Relaxed crystal structures

BaCa(CO3)2 (R-3c), relaxed in r2SCAN:
{"group": "R-3c", "cell": {"a": 5.224, "c": 36.004}, "sites": [["Ba", "6a", 0, 0, 0.25], ["Ca", "6b", 0, 0, 0], ["C", "12c", 0, 0, 0.3731], ["O", "36f", 0.275, 0.0758, 0.3736]]}

BaSr(CO3)2 (R-3c), relaxed in r2SCAN:
{"group": "R-3c", "cell": {"a": 5.3, "c": 38.337}, "sites": [["Ba", "6a", 0, 0, 0.25], ["Sr", "6b", 0, 0, 0], ["C", "12c", 0, 0, 0.3746], ["O", "36f", 0.2629, 0.0469, 0.3748]]}

BaCa(CO3)2 (P63/m), relaxed in r2SCAN:
{"group": "P6_3/m", "cell": {"a": 5.217, "c": 12.121}, "sites": [["Ba", "2d", "2/3", "1/3", 0.25], ["Ca", "2b", 0, 0, 0], ["C", "4f", "1/3", "2/3", 0.1169], ["O", "12i", 0.6062, 0.7331, 0.1185]]}

BaMg(CO3)2 (P63/m), relaxed in r2SCAN:
{"group": "P6_3/m", "cell": {"a": 5.017, "c": 11.291}, "sites": [["Ba", "2d", "2/3", "1/3", 0.25], ["Mg", "2b", 0, 0, 0], ["C", "4f", "1/3", "2/3", 0.1062], ["O", "12i", 0.6236, 0.7639, 0.1095]]}

BaCd(CO3)2 (P63/m), relaxed in r2SCAN:
{"group": "P6_3/m", "cell": {"a": 5.162, "c": 12.067}, "sites": [["Ba", "2d", "2/3", "1/3", 0.25], ["Cd", "2b", 0, 0, 0], ["C", "4f", "1/3", "2/3", 0.1115], ["O", "12i", 0.6044, 0.7186, 0.1142]]}

BaZn(CO3)2 (P63/m), relaxed in r2SCAN:
{"group": "P6_3/m", "cell": {"a": 5.001, "c": 11.509}, "sites": [["Ba", "2d", "2/3", "1/3", 0.25], ["Zn", "2b", 0, 0, 0], ["C", "4f", "1/3", "2/3", 0.1042], ["O", "12i", 0.6203, 0.7445, 0.108]]}

BaZn(CO3)2 (I-42d), relaxed in r2SCAN:
{"group": "I-42d", "cell": {"a": 5.812, "c": 17.648}, "sites": [["Ba", "4a", 0, 0, 0], ["Zn", "4b", 0, 0, 0.5], ["C", "8d", 0.3052, 0.25, 0.125], ["O", "8d", 0.087, 0.25, 0.125], ["O", "16e", 0.417, 0.2376, 0.0615]]}

BaCa(CO3)2 (P-6c2), relaxed in r2SCAN:
{"group": "P-6c2", "cell": {"a": 5.16, "c": 12.462}, "sites": [["Ba", "2f", "2/3", "1/3", 0.25], ["Ca", "2a", 0, 0, 0], ["C", "4h", "1/3", "2/3", 0.119], ["O", "12l", 0.6093, 0.7338, 0.1204]]}

BaCd(CO3)2 (R-3c), relaxed in r2SCAN:
{"group": "R-3c", "cell": {"a": 5.164, "c": 36.047}, "sites": [["Ba", "6a", 0, 0, 0.25], ["Cd", "6b", 0, 0, 0], ["C", "12c", 0, 0, 0.371], ["O", "36f", 0.2728, 0.0573, 0.3719]]}
